Relaxed structures from a DFT study of interstitial N at the coincidence interface of Al-terminated θ-CuAl2(001) with Ti(0001)

They can include metastable forms and reference structures, such as a clean host or a free molecule. Learned potentials proposed many of the starting structures, and made any amorphous part.

A slab (Al60Cu30NTi60, net moment 3.2 μB), relaxed in r2SCAN with the first 33 atoms held:
151
Lattice="6.0007 6.0007 0 -12.0015 6.0007 0 0 0 32.61" pbc="T T F"
Ti -7.492 8.605 13.248
Ti 0.922 6.165 13.272
Ti -0.301 1.353 13.446
Ti -3.84 4.972 13.382
Ti 3.599 5.186 13.503
Ti -0.138 8.637 13.491
Ti -2.746 9.723 13.536
Ti -0.957 4.064 13.693
Ti -9.323 6.45 13.74
Ti -4.796 7.582 13.754
Ti 1.766 3.114 14.02
Ti -6.548 5.341 14.112
Ti -2.065 6.854 14.126
Ti -3.009 1.9 14.181
Ti -5.499 10.45 14.173
Cu -2.578 4.207 15.581
Cu 0.561 7.338 15.555
Cu -8.02 9.751 15.587
Al -4.906 3.702 15.719
Cu -11.01 6.674 15.705
Al -6.831 7.6 15.739
Al 1.985 5.353 15.826
Al -0.518 2.738 15.978
Al -9.131 5.097 15.972
Al 4.624 6.164 15.962
Al -4.099 6.186 16.127
Cu -3.94 8.69 16.074
Al -1.425 8.85 16.081
Al -0.828 5.589 16.41
Cu -6.556 5.29 16.787
Al -9.556 8.259 16.788
Al -5.887 10.033 16.922
Al -3.26 1.994 16.977
Ti -2.179 5.93 6.315
Ti -6.749 4.422 6.449
Ti 5.343 5.563 6.413
N -1.551 4.073 6.576
Ti 0.394 4.593 6.555
Ti -7.836 7.058 6.636
Ti 2.488 6.584 6.693
Ti -5.766 8.839 6.658
Ti 1.284 1.469 6.803
Ti -3.572 3.675 6.91
Ti -2.755 8.564 6.854
Ti -1.226 2.163 7.053
Ti 3.412 3.675 7.107
Ti -0.102 7.342 7.121
Ti -9.612 4.984 7.182
Ti -4.766 6.178 7.23
Ti -5.755 3.352 8.832
Ti -1.193 4.404 8.773
Ti 1.408 3.319 8.852
Ti 3.842 5.667 8.883
Ti -5.633 10.632 8.9
Ti -3.296 2.13 9.011
Ti -6.811 5.836 8.951
Ti -9.311 6.909 9.043
Ti -2.102 6.995 9.001
Ti -4.501 8.168 9.027
Ti 1.104 5.92 9.13
Ti -7.161 8.468 9.235
Ti -0.014 1.197 9.383
Ti -2.385 9.693 9.358
Ti -3.7 4.842 9.498
Ti -0.238 7.521 10.928
Ti 3.267 3.89 10.98
Ti -1.512 2.704 11.208
Ti -9.896 5.107 11.214
Ti -5.072 6.378 11.216
Ti -6.64 4.188 11.445
Ti 0.666 4.203 11.443
Ti 2.914 6.558 11.378
Ti -1.786 5.389 11.469
Ti -7.712 6.645 11.489
Ti -10.237 7.739 11.543
Ti -5.422 9.014 11.509
Ti -6.568 11.42 11.502
Ti -4.155 2.994 11.602
Ti -2.891 7.87 11.617
Cu 3.398 4.488 17.821
Cu -5.543 7.426 17.825
Cu 0.266 1.41 17.89
Cu -2.716 4.457 17.905
Cu 0.33 7.379 17.901
Cu -2.448 10.142 17.983
Al -9.605 6.313 18.861
Al -7.692 8.319 18.951
Al -1.661 2.41 19.135
Al -4.707 3.426 19.103
Al 1.291 3.478 19.062
Al -3.662 6.419 19.105
Al 2.39 6.408 19.146
Al -4.551 9.361 19.105
Al -6.598 5.394 19.228
Al -0.645 5.374 19.163
Al -1.686 8.233 19.222
Al -6.547 11.338 19.163
Cu 3.378 4.377 20.234
Cu 0.384 1.391 20.256
Cu -8.647 4.411 20.325
Cu -2.674 4.401 20.297
Cu -5.668 7.444 20.278
Cu 0.376 7.396 20.309
Al -9.617 8.377 21.445
Al -3.599 2.359 21.491
Al -6.6 3.447 21.512
Al -0.606 3.461 21.48
Al 1.302 5.347 21.486
Al -10.675 5.372 21.467
Al -4.714 5.378 21.484
Al -1.693 6.449 21.505
Al 4.311 6.447 21.463
Al -7.715 6.474 21.502
Al -3.604 8.349 21.524
Al -6.612 9.45 21.462
Cu 0.347 1.406 22.658
Cu -8.653 4.407 22.709
Cu -2.663 4.416 22.687
Cu 3.351 4.415 22.66
Cu -5.659 7.418 22.695
Cu 0.354 7.405 22.711
Al -1.71 2.353 23.833
Al 1.305 3.453 23.832
Al -7.713 8.371 23.85
Al -6.6 11.354 23.832
Al -4.712 3.467 23.863
Al -6.604 5.372 23.869
Al -0.597 5.353 23.861
Al -9.604 6.468 23.852
Al -3.6 6.476 23.857
Al 2.403 6.454 23.854
Al -1.698 8.361 23.884
Al -4.709 9.468 23.869
Cu 0.347 1.407 25.114
Cu -2.656 4.411 25.134
Cu 3.345 4.412 25.131
Cu -8.657 4.413 25.167
Cu -5.662 7.425 25.155
Cu 0.354 7.408 25.168
Al -3.547 2.318 26.079
Al -6.551 3.516 26.101
Al -0.583 3.472 26.078
Al 1.257 5.3 26.081
Al -4.721 5.355 26.101
Al -7.755 6.515 26.092
Al -1.733 6.478 26.105
Al 4.283 6.481 26.08
Al -9.598 8.349 26.101
Al -3.569 8.317 26.1
Al -6.583 9.512 26.093
Al -4.742 11.339 26.091

A slab (Al60Cu30NTi60, net moment 10.2 μB), relaxed in r2SCAN with the first 33 atoms held:
151
Lattice="6.0007 6.0007 0 -12.0015 6.0007 0 0 0 32.61" pbc="T T F"
Ti -7.492 8.605 13.248
Ti 0.922 6.165 13.272
Ti -0.301 1.353 13.446
Ti -3.84 4.972 13.382
Ti 3.599 5.186 13.503
Ti -0.138 8.637 13.491
Ti -2.746 9.723 13.536
Ti -0.957 4.064 13.693
Ti -9.323 6.45 13.74
Ti -4.796 7.582 13.754
Ti 1.766 3.114 14.02
Ti -6.548 5.341 14.112
Ti -2.065 6.854 14.126
Ti -3.009 1.9 14.181
Ti -5.499 10.45 14.173
Cu -2.578 4.207 15.581
Cu 0.561 7.338 15.555
Cu -8.02 9.751 15.587
Al -4.906 3.702 15.719
Cu -11.01 6.674 15.705
Al -6.831 7.6 15.739
Al 1.985 5.353 15.826
Al -0.518 2.738 15.978
Al -9.131 5.097 15.972
Al 4.624 6.164 15.962
Al -4.099 6.186 16.127
Cu -3.94 8.69 16.074
Al -1.425 8.85 16.081
Al -0.828 5.589 16.41
Cu -6.556 5.29 16.787
Al -9.556 8.259 16.788
Al -5.887 10.033 16.922
Al -3.26 1.994 16.977
Ti -1.908 5.628 6.45
Ti 2.534 7.105 6.435
N 3.177 5.236 6.512
Ti 5.141 5.746 6.491
Ti -7.846 6.751 6.454
Ti -6.896 4.117 6.586
Ti -2.978 8.323 6.618
Ti 1.264 1.652 6.801
Ti 1.156 4.767 6.809
Ti -5.911 8.736 6.782
Ti -3.842 3.819 6.886
Ti -1.278 2.525 7.044
Ti -8.45 9.346 7.093
Ti -3.781 10.874 7.06
Ti -4.782 6.223 7.218
Ti -0.04 7.375 7.192
Ti 3.605 5.593 8.71
Ti -5.791 10.58 8.85
Ti -5.677 3.372 8.942
Ti -0.993 4.498 8.858
Ti -6.803 5.815 8.909
Ti -2.066 7.022 8.941
Ti -3.233 2.221 9.029
Ti 1.485 3.284 8.986
Ti -9.383 6.813 8.963
Ti -4.495 8.159 9.048
Ti -0.151 1.172 9.228
Ti -2.361 9.696 9.167
Ti 1.105 6.029 9.321
Ti -7.17 8.365 9.36
Ti -3.592 4.893 9.458
Ti 3.303 3.892 11.017
Ti -0.272 7.548 10.979
Ti -1.463 2.736 11.192
Ti -9.911 5.038 11.15
Ti -5.095 6.36 11.207
Ti 2.954 6.588 11.366
Ti -6.68 4.185 11.454
Ti 0.71 4.199 11.51
Ti -1.762 5.405 11.484
Ti -7.751 6.6 11.472
Ti -10.264 7.69 11.492
Ti -5.436 9.004 11.531
Ti -6.557 11.428 11.483
Ti -4.146 3.024 11.585
Ti -2.915 7.898 11.591
Cu 3.398 4.488 17.821
Cu -5.543 7.426 17.824
Cu 0.266 1.409 17.89
Cu -2.715 4.456 17.905
Cu 0.331 7.378 17.902
Cu -2.448 10.142 17.983
Al -9.605 6.312 18.861
Al -7.692 8.318 18.951
Al -1.661 2.41 19.135
Al -4.707 3.425 19.104
Al 1.291 3.477 19.063
Al -3.661 6.419 19.105
Al 2.391 6.408 19.147
Al -4.551 9.36 19.105
Al -6.598 5.392 19.228
Al -0.645 5.374 19.163
Al -1.685 8.233 19.221
Al -6.547 11.337 19.164
Cu 3.378 4.376 20.234
Cu 0.384 1.39 20.256
Cu -8.646 4.41 20.325
Cu -2.673 4.4 20.297
Cu -5.668 7.443 20.277
Cu 0.377 7.395 20.31
Al -9.617 8.376 21.445
Al -3.599 2.359 21.491
Al -6.6 3.446 21.512
Al -0.606 3.46 21.48
Al 1.303 5.346 21.486
Al -10.674 5.371 21.467
Al -4.713 5.376 21.483
Al -1.692 6.448 21.505
Al 4.312 6.446 21.463
Al -7.714 6.473 21.502
Al -3.604 8.348 21.523
Al -6.611 9.449 21.462
Cu 0.347 1.405 22.658
Cu -8.652 4.406 22.709
Cu -2.663 4.415 22.687
Cu 3.351 4.414 22.66
Cu -5.659 7.417 22.694
Cu 0.355 7.404 22.712
Al -1.709 2.352 23.833
Al 1.306 3.452 23.832
Al -7.712 8.37 23.85
Al -6.6 11.354 23.832
Al -4.711 3.466 23.864
Al -6.603 5.371 23.869
Al -0.596 5.351 23.86
Al -9.604 6.467 23.851
Al -3.6 6.475 23.857
Al 2.404 6.453 23.854
Al -1.697 8.36 23.884
Al -4.709 9.468 23.868
Cu 0.348 1.406 25.114
Cu -2.655 4.409 25.133
Cu 3.345 4.411 25.132
Cu -8.656 4.412 25.167
Cu -5.661 7.424 25.155
Cu 0.354 7.407 25.169
Al -3.546 2.317 26.079
Al -6.55 3.516 26.1
Al -0.583 3.471 26.079
Al 1.257 5.298 26.081
Al -4.72 5.354 26.1
Al -7.754 6.514 26.092
Al -1.733 6.477 26.104
Al 4.284 6.48 26.081
Al -9.598 8.348 26.101
Al -3.568 8.316 26.099
Al -6.583 9.51 26.093
Al -4.742 11.338 26.091

A slab (Al60Cu30NTi60, net moment 4.1 μB), relaxed in r2SCAN with the first 33 atoms held:
151
Lattice="6.0007 6.0007 0 -12.0015 6.0007 0 0 0 32.61" pbc="T T F"
Ti -7.492 8.605 13.248
Ti 0.922 6.165 13.272
Ti -0.301 1.353 13.446
Ti -3.84 4.972 13.382
Ti 3.599 5.186 13.503
Ti -0.138 8.637 13.491
Ti -2.746 9.723 13.536
Ti -0.957 4.064 13.693
Ti -9.323 6.45 13.74
Ti -4.796 7.582 13.754
Ti 1.766 3.114 14.02
Ti -6.548 5.341 14.112
Ti -2.065 6.854 14.126
Ti -3.009 1.9 14.181
Ti -5.499 10.45 14.173
Cu -2.578 4.207 15.581
Cu 0.561 7.338 15.555
Cu -8.02 9.751 15.587
Al -4.906 3.702 15.719
Cu -11.01 6.674 15.705
Al -6.831 7.6 15.739
Al 1.985 5.353 15.826
Al -0.518 2.738 15.978
Al -9.131 5.097 15.972
Al 4.624 6.164 15.962
Al -4.099 6.186 16.127
Cu -3.94 8.69 16.074
Al -1.425 8.85 16.081
Al -0.828 5.589 16.41
Cu -6.556 5.29 16.787
Al -9.556 8.259 16.788
Al -5.887 10.033 16.922
Al -3.26 1.994 16.977
N 0.903 6.286 5.86
Ti 0.592 4.552 6.546
Ti 2.64 6.637 6.511
Ti 1.325 1.753 6.676
Ti -7.117 4.228 6.679
Ti -2.327 5.42 6.739
Ti 5.476 5.879 6.705
Ti -7.797 7.103 6.737
Ti -3.001 8.287 6.732
Ti -5.915 9.031 6.733
Ti -4.165 3.533 6.76
Ti -1.336 2.518 6.99
Ti -9.737 4.909 7.036
Ti -0.172 7.342 7.04
Ti 3.453 3.715 7.072
Ti -4.94 6.115 7.122
Ti -3.272 2.182 8.933
Ti -5.811 3.299 8.917
Ti 1.522 3.357 8.912
Ti -1.02 4.445 8.909
Ti 3.8 5.659 8.866
Ti -9.429 6.822 8.941
Ti -6.867 5.79 8.966
Ti -2.118 6.976 8.985
Ti -4.625 8.049 8.962
Ti -5.644 10.604 8.981
Ti -0.116 1.285 9.238
Ti 1.139 6.009 9.187
Ti -2.507 9.666 9.219
Ti -3.68 4.841 9.346
Ti -7.277 8.45 9.258
Ti -0.294 7.481 10.993
Ti 3.278 3.905 11.054
Ti -1.524 2.695 11.239
Ti -5.103 6.309 11.231
Ti -9.89 5.056 11.262
Ti -6.733 4.16 11.443
Ti 0.662 4.217 11.445
Ti 2.908 6.582 11.35
Ti -4.195 3.027 11.528
Ti -1.831 5.367 11.475
Ti 5.447 5.453 11.503
Ti -7.746 6.636 11.475
Ti -10.28 7.716 11.474
Ti -5.469 8.981 11.472
Ti -2.943 7.865 11.589
Cu 3.398 4.488 17.821
Cu -5.543 7.426 17.824
Cu 0.266 1.408 17.89
Cu -2.717 4.456 17.905
Cu 0.331 7.378 17.901
Cu -2.448 10.141 17.983
Al -9.605 6.313 18.861
Al -7.692 8.318 18.951
Al -1.661 2.41 19.135
Al -4.707 3.425 19.105
Al 1.291 3.476 19.062
Al -3.662 6.419 19.105
Al 2.39 6.408 19.146
Al -4.552 9.36 19.105
Al -6.598 5.392 19.228
Al -0.645 5.374 19.163
Al -1.685 8.232 19.221
Al -6.548 11.337 19.164
Cu 3.378 4.375 20.234
Cu 0.383 1.389 20.256
Cu -8.647 4.41 20.325
Cu -2.674 4.4 20.296
Cu -5.668 7.443 20.278
Cu 0.376 7.394 20.309
Al -9.617 8.376 21.445
Al -3.599 2.358 21.491
Al -6.601 3.446 21.512
Al -0.607 3.46 21.48
Al 1.302 5.346 21.485
Al -10.675 5.37 21.467
Al -4.714 5.376 21.483
Al -1.693 6.448 21.504
Al 4.311 6.445 21.463
Al -7.715 6.473 21.502
Al -3.605 8.348 21.523
Al -6.612 9.448 21.462
Cu 0.347 1.404 22.658
Cu -8.653 4.406 22.709
Cu -2.663 4.415 22.687
Cu 3.351 4.414 22.66
Cu -5.66 7.417 22.694
Cu 0.354 7.404 22.711
Al -1.71 2.351 23.833
Al 1.305 3.451 23.832
Al -7.713 8.369 23.85
Al -6.601 11.353 23.832
Al -4.712 3.466 23.863
Al -6.604 5.37 23.869
Al -0.597 5.351 23.86
Al -9.604 6.467 23.851
Al -3.6 6.474 23.857
Al 2.403 6.453 23.854
Al -1.698 8.36 23.884
Al -4.709 9.467 23.868
Cu 0.347 1.405 25.114
Cu -2.656 4.41 25.133
Cu 3.345 4.41 25.131
Cu -8.657 4.411 25.167
Cu -5.662 7.423 25.155
Cu 0.354 7.406 25.168
Al -3.547 2.317 26.078
Al -6.551 3.514 26.101
Al -0.584 3.47 26.078
Al 1.256 5.298 26.08
Al -4.722 5.353 26.1
Al -7.755 6.513 26.092
Al -1.733 6.477 26.104
Al 4.283 6.48 26.08
Al -9.598 8.347 26.1
Al -3.569 8.315 26.1
Al -6.583 9.51 26.093
Al -4.742 11.337 26.091

A slab (Al60Cu30NTi60, net moment 6.4 μB), relaxed in r2SCAN with the first 33 atoms held:
151
Lattice="6.0007 6.0007 0 -12.0015 6.0007 0 0 0 32.61" pbc="T T F"
Ti -7.492 8.605 13.248
Ti 0.922 6.165 13.272
Ti -0.301 1.353 13.446
Ti -3.84 4.972 13.382
Ti 3.599 5.186 13.503
Ti -0.138 8.637 13.491
Ti -2.746 9.723 13.536
Ti -0.957 4.064 13.693
Ti -9.323 6.45 13.74
Ti -4.796 7.582 13.754
Ti 1.766 3.114 14.02
Ti -6.548 5.341 14.112
Ti -2.065 6.854 14.126
Ti -3.009 1.9 14.181
Ti -5.499 10.45 14.173
Cu -2.578 4.207 15.581
Cu 0.561 7.338 15.555
Cu -8.02 9.751 15.587
Al -4.906 3.702 15.719
Cu -11.01 6.674 15.705
Al -6.831 7.6 15.739
Al 1.985 5.353 15.826
Al -0.518 2.738 15.978
Al -9.131 5.097 15.972
Al 4.624 6.164 15.962
Al -4.099 6.186 16.127
Cu -3.94 8.69 16.074
Al -1.425 8.85 16.081
Al -0.828 5.589 16.41
Cu -6.556 5.29 16.787
Al -9.556 8.259 16.788
Al -5.887 10.033 16.922
Al -3.26 1.994 16.977
Ti -2.148 5.58 6.494
Ti -7.036 4.199 6.626
Ti 2.478 6.783 6.649
Ti 1.3 1.803 6.699
Ti 0.709 4.713 6.695
Ti 5.414 5.877 6.686
Ti -7.88 7.081 6.692
Ti -3.024 8.302 6.704
Ti -5.913 8.98 6.738
Ti -3.987 3.599 6.792
Ti -1.34 2.505 7.034
Ti -9.729 4.93 7.02
Ti 3.448 3.721 7.107
Ti -0.163 7.315 7.092
Ti -4.89 6.174 7.16
Ti -5.763 3.295 8.895
Ti -1.038 4.471 8.861
Ti 3.781 5.665 8.857
Ti -6.855 5.792 8.936
Ti -9.433 6.828 8.949
Ti -3.251 2.195 9.021
Ti 1.501 3.342 8.953
Ti -2.109 6.992 8.962
Ti -4.589 8.093 8.999
Ti -5.669 10.605 8.952
Ti 1.138 6.021 9.184
Ti -2.456 9.677 9.19
Ti -0.117 1.259 9.263
Ti -7.257 8.43 9.25
Ti -3.659 4.856 9.353
Ti 3.292 3.898 11.038
Ti -0.285 7.497 10.979
Ti -1.502 2.715 11.237
Ti -9.888 5.05 11.232
Ti -5.098 6.324 11.206
Ti -6.715 4.166 11.437
Ti 2.921 6.586 11.379
Ti 0.68 4.221 11.47
Ti -1.817 5.381 11.462
Ti -7.741 6.628 11.467
Ti -10.27 7.713 11.487
Ti -5.464 8.986 11.487
Ti -6.55 11.444 11.508
Ti -4.185 3.03 11.552
Ti -2.936 7.878 11.587
Cu 3.403 4.485 17.823
Cu -5.553 7.436 17.831
Cu 0.267 1.409 17.883
Cu -2.725 4.466 17.898
Cu 0.322 7.399 17.899
Cu -2.447 10.14 17.991
Al -9.608 6.301 18.858
Al -7.702 8.313 18.978
Al -1.66 2.412 19.126
Al -4.717 3.439 19.114
Al 1.302 3.481 19.064
Al -3.681 6.421 19.107
Al 2.384 6.407 19.147
Al -4.548 9.363 19.116
Al -6.613 5.414 19.233
Al -0.639 5.383 19.159
Al -1.691 8.237 19.239
Al -6.548 11.338 19.167
Cu 0.393 1.391 20.242
Cu 3.384 4.382 20.242
Cu -8.643 4.411 20.345
Cu -2.673 4.409 20.28
Cu 0.377 7.403 20.312
Cu -5.671 7.454 20.303
Al -9.595 8.381 21.44
Al -3.598 2.359 21.486
Al -6.596 3.446 21.538
Al -0.6 3.467 21.462
Al -10.673 5.365 21.474
Al -4.726 5.382 21.489
Al 1.323 5.368 21.512
Al -7.709 6.468 21.536
Al -1.694 6.471 21.499
Al 4.306 6.452 21.468
Al -6.617 9.457 21.498
Al -3.618 8.361 21.556
Cu 0.359 1.41 22.622
Cu -2.666 4.432 22.648
Cu -8.648 4.402 22.743
Cu 3.348 4.424 22.688
Cu -5.668 7.426 22.737
Cu 0.362 7.399 22.73
Al -1.708 2.359 23.798
Al 1.3 3.449 23.787
Al -0.604 5.335 23.812
Al 5.352 5.401 23.849
Al -9.592 6.484 23.832
Al -3.593 6.485 23.845
Al -4.681 3.423 23.862
Al -6.592 5.365 23.913
Al 2.403 6.454 23.923
Al -1.664 8.35 23.91
Al -7.716 8.409 23.895
Al -4.719 9.491 23.918
Cu 0.326 1.422 25.038
Cu -2.663 4.392 25.05
Cu -8.643 4.404 25.215
Cu 3.283 4.452 25.214
Cu 0.389 7.333 25.227
Cu -5.664 7.441 25.216
Al 2.299 2.369 26.129
Al -6.502 3.486 26.127
Al 0.963 4.999 26.064
Al -4.669 5.349 26.103
Al -10.719 5.427 26.109
Al -1.69 6.345 26.141
Al -7.818 6.572 26.091
Al -3.485 8.24 26.094
Al -6.576 9.588 26.117
Al -3.67 2.433 26.252
Al 4.384 6.395 26.251
Al -0.982 3.1 26.419
N -2.19 1.872 27.167

A slab (Al60Cu30NTi60, net moment 6.5 μB), relaxed in r2SCAN with the first 33 atoms held:
151
Lattice="6.0007 6.0007 0 -12.0015 6.0007 0 0 0 32.61" pbc="T T F"
Ti -7.492 8.605 13.248
Ti 0.922 6.165 13.272
Ti -0.301 1.353 13.446
Ti -3.84 4.972 13.382
Ti 3.599 5.186 13.503
Ti -0.138 8.637 13.491
Ti -2.746 9.723 13.536
Ti -0.957 4.064 13.693
Ti -9.323 6.45 13.74
Ti -4.796 7.582 13.754
Ti 1.766 3.114 14.02
Ti -6.548 5.341 14.112
Ti -2.065 6.854 14.126
Ti -3.009 1.9 14.181
Ti -5.499 10.45 14.173
Cu -2.578 4.207 15.581
Cu 0.561 7.338 15.555
Cu -8.02 9.751 15.587
Al -4.906 3.702 15.719
Cu -11.01 6.674 15.705
Al -6.831 7.6 15.739
Al 1.985 5.353 15.826
Al -0.518 2.738 15.978
Al -9.131 5.097 15.972
Al 4.624 6.164 15.962
Al -4.099 6.186 16.127
Cu -3.94 8.69 16.074
Al -1.425 8.85 16.081
Al -0.828 5.589 16.41
Cu -6.556 5.29 16.787
Al -9.556 8.259 16.788
Al -5.887 10.033 16.922
Al -3.26 1.994 16.977
Ti -2.148 5.58 6.493
Ti -7.036 4.199 6.626
Ti 2.478 6.782 6.649
Ti 1.3 1.803 6.699
Ti 0.708 4.713 6.694
Ti 5.414 5.877 6.685
Ti -7.88 7.081 6.692
Ti -3.025 8.302 6.704
Ti -5.914 8.979 6.738
Ti -3.987 3.599 6.793
Ti -1.34 2.505 7.034
Ti -9.73 4.93 7.02
Ti 3.448 3.721 7.107
Ti -0.163 7.315 7.093
Ti -4.89 6.174 7.161
Ti -5.763 3.295 8.895
Ti -1.038 4.471 8.86
Ti 3.781 5.665 8.857
Ti -6.855 5.792 8.936
Ti -9.433 6.827 8.949
Ti -3.252 2.195 9.021
Ti 1.501 3.342 8.953
Ti -2.11 6.992 8.961
Ti -4.589 8.094 8.999
Ti -5.668 10.605 8.952
Ti 1.139 6.02 9.184
Ti -2.456 9.676 9.189
Ti -0.116 1.259 9.262
Ti -7.257 8.43 9.251
Ti -3.659 4.855 9.354
Ti 3.292 3.898 11.039
Ti -0.285 7.497 10.978
Ti -1.502 2.715 11.235
Ti -9.888 5.05 11.232
Ti -5.098 6.324 11.206
Ti -6.715 4.166 11.436
Ti 2.921 6.586 11.38
Ti 0.68 4.22 11.47
Ti -1.817 5.38 11.461
Ti -7.741 6.628 11.468
Ti -10.269 7.713 11.486
Ti -5.463 8.986 11.488
Ti -6.55 11.444 11.508
Ti -4.185 3.029 11.553
Ti -2.936 7.878 11.586
Cu 3.383 4.495 17.809
Cu -5.544 7.43 17.827
Cu 0.257 1.413 17.878
Cu -2.746 4.466 17.908
Cu 0.311 7.402 17.906
Cu -2.454 10.137 17.986
Al -9.61 6.315 18.863
Al -7.695 8.321 18.949
Al 1.271 3.49 19.045
Al -1.671 2.429 19.134
Al -4.723 3.435 19.122
Al -3.674 6.424 19.122
Al 2.37 6.419 19.148
Al -4.562 9.361 19.118
Al -6.56 11.344 19.145
Al -6.617 5.408 19.229
Al -0.678 5.397 19.176
Al -1.699 8.235 19.248
Cu 0.367 1.396 20.232
Cu 3.367 4.383 20.21
Cu -8.65 4.404 20.335
Cu -2.695 4.406 20.316
Cu -5.672 7.441 20.289
Cu 0.364 7.407 20.329
Al 2.37 2.379 21.414
Al -10.684 5.372 21.443
Al 4.285 6.463 21.434
Al -6.618 9.452 21.443
Al -3.623 2.373 21.527
Al -6.613 3.455 21.544
Al -0.625 3.475 21.485
Al -4.73 5.384 21.512
Al 1.278 5.353 21.489
Al -1.697 6.443 21.549
Al -7.719 6.469 21.518
Al -3.612 8.346 21.553
Cu 0.321 1.404 22.615
Cu 3.339 4.429 22.618
Cu -8.668 4.417 22.727
Cu -2.683 4.425 22.724
Cu -5.679 7.421 22.717
Cu 0.335 7.415 22.745
Al -1.712 2.375 23.84
Al 1.306 3.439 23.802
Al -9.642 6.493 23.795
Al -7.746 8.392 23.793
Al -6.61 11.348 23.776
Al -4.733 3.475 23.905
Al -0.586 5.328 23.894
Al 2.368 6.441 23.859
Al -3.637 6.486 23.891
Al -1.722 8.383 23.913
Al -4.721 9.47 23.873
Al -6.651 5.407 23.956
Cu 0.316 1.408 25.034
Cu 3.325 4.412 25.059
Cu -2.643 4.418 25.198
Cu -8.681 4.485 25.203
Cu -5.744 7.439 25.201
Cu 0.326 7.378 25.225
Al -3.541 2.286 26.104
Al -6.58 3.517 26.139
Al -10.777 5.395 26.089
Al -4.748 5.359 26.137
Al 4.308 6.431 26.062
Al -1.826 6.557 26.108
Al -8.085 6.832 26.055
Al -3.651 8.396 26.144
Al -6.629 9.553 26.082
Al -0.697 3.353 26.238
Al 1.338 5.388 26.225
Al 1.999 2.708 26.427
N 0.772 3.923 27.164

A slab (Al60Cu30NTi60, net moment 11.2 μB), relaxed in r2SCAN with the first 33 atoms held:
151
Lattice="6.0007 6.0007 0 -12.0015 6.0007 0 0 0 32.61" pbc="T T F"
Ti -7.492 8.605 13.248
Ti 0.922 6.165 13.272
Ti -0.301 1.353 13.446
Ti -3.84 4.972 13.382
Ti 3.599 5.186 13.503
Ti -0.138 8.637 13.491
Ti -2.746 9.723 13.536
Ti -0.957 4.064 13.693
Ti -9.323 6.45 13.74
Ti -4.796 7.582 13.754
Ti 1.766 3.114 14.02
Ti -6.548 5.341 14.112
Ti -2.065 6.854 14.126
Ti -3.009 1.9 14.181
Ti -5.499 10.45 14.173
Cu -2.578 4.207 15.581
Cu 0.561 7.338 15.555
Cu -8.02 9.751 15.587
Al -4.906 3.702 15.719
Cu -11.01 6.674 15.705
Al -6.831 7.6 15.739
Al 1.985 5.353 15.826
Al -0.518 2.738 15.978
Al -9.131 5.097 15.972
Al 4.624 6.164 15.962
Al -4.099 6.186 16.127
Cu -3.94 8.69 16.074
Al -1.425 8.85 16.081
Al -0.828 5.589 16.41
Cu -6.556 5.29 16.787
Al -9.556 8.259 16.788
Al -5.887 10.033 16.922
Al -3.26 1.994 16.977
Ti 2.863 6.667 6.362
Ti -3.45 8.239 6.431
Ti 1.437 1.871 6.48
Ti -2.056 5.676 6.462
N -1.57 7.64 6.538
Ti -7.806 6.932 6.697
Ti -6.047 9.04 6.701
Ti -3.955 3.601 6.84
Ti -7.163 3.664 6.846
Ti 0.851 4.728 6.778
Ti 5.615 5.955 6.805
Ti -1.198 2.607 7.086
Ti -4.927 6.111 7.12
Ti 0.321 7.305 7.108
Ti -3.697 10.844 7.076
Ti 3.412 3.653 7.16
Ti -2.012 7.202 8.718
Ti 3.807 5.677 8.835
Ti -0.983 4.603 8.851
Ti -6.897 5.722 8.936
Ti -9.48 6.791 8.895
Ti -3.198 2.216 8.974
Ti -5.68 3.325 8.999
Ti 1.457 3.296 8.989
Ti -4.629 8.057 8.985
Ti -5.691 10.54 9.006
Ti -3.575 4.95 9.31
Ti 1.232 5.973 9.329
Ti -7.297 8.361 9.27
Ti -0.105 1.212 9.361
Ti -2.5 9.686 9.365
Ti 3.3 3.923 11.008
Ti -0.289 7.504 10.971
Ti -1.47 2.774 11.191
Ti -5.121 6.298 11.193
Ti -9.922 5.061 11.277
Ti 2.977 6.624 11.389
Ti -4.15 3.051 11.544
Ti -6.692 4.157 11.485
Ti 0.707 4.214 11.511
Ti -1.789 5.41 11.466
Ti -7.747 6.591 11.479
Ti -10.245 7.718 11.485
Ti -5.467 8.954 11.482
Ti -6.552 11.416 11.548
Ti -2.948 7.846 11.553
Cu 3.397 4.488 17.821
Cu -5.543 7.427 17.824
Cu 0.266 1.409 17.89
Cu -2.716 4.457 17.904
Cu 0.332 7.377 17.902
Cu -2.448 10.142 17.983
Al -9.605 6.313 18.861
Al -7.692 8.319 18.951
Al -1.661 2.411 19.134
Al -4.707 3.426 19.104
Al 1.291 3.477 19.063
Al -3.662 6.42 19.105
Al 2.391 6.409 19.147
Al -4.552 9.361 19.105
Al -6.598 5.393 19.228
Al -0.645 5.374 19.163
Al -1.685 8.233 19.221
Al -6.548 11.337 19.163
Cu 3.378 4.376 20.234
Cu 0.384 1.39 20.256
Cu -8.647 4.411 20.325
Cu -2.674 4.4 20.296
Cu -5.669 7.444 20.278
Cu 0.376 7.395 20.309
Al -9.617 8.377 21.446
Al -3.599 2.359 21.491
Al -6.601 3.447 21.512
Al -0.607 3.46 21.48
Al 1.302 5.346 21.486
Al -10.675 5.371 21.467
Al -4.714 5.377 21.483
Al -1.693 6.449 21.504
Al 4.311 6.446 21.463
Al -7.715 6.473 21.502
Al -3.605 8.349 21.523
Al -6.612 9.45 21.463
Cu 0.347 1.405 22.658
Cu -8.653 4.407 22.709
Cu -2.663 4.416 22.687
Cu 3.351 4.415 22.66
Cu -5.66 7.418 22.694
Cu 0.354 7.405 22.711
Al -1.711 2.352 23.832
Al 1.305 3.453 23.832
Al -6.601 11.354 23.832
Al -4.712 3.467 23.863
Al -6.604 5.371 23.869
Al -0.597 5.352 23.86
Al -9.604 6.468 23.852
Al -3.601 6.476 23.857
Al 2.403 6.454 23.854
Al -7.713 8.37 23.85
Al -1.698 8.361 23.884
Al -4.709 9.468 23.869
Cu 0.347 1.407 25.114
Cu -2.656 4.41 25.132
Cu 3.344 4.412 25.132
Cu -8.657 4.412 25.167
Cu -5.662 7.424 25.155
Cu 0.353 7.408 25.167
Al -3.548 2.319 26.078
Al -6.551 3.516 26.1
Al -0.584 3.472 26.078
Al 1.255 5.3 26.081
Al -4.722 5.354 26.1
Al -7.755 6.514 26.092
Al -1.732 6.477 26.105
Al 4.282 6.482 26.08
Al -9.598 8.348 26.1
Al -3.568 8.315 26.1
Al -6.583 9.511 26.093
Al -4.742 11.339 26.091
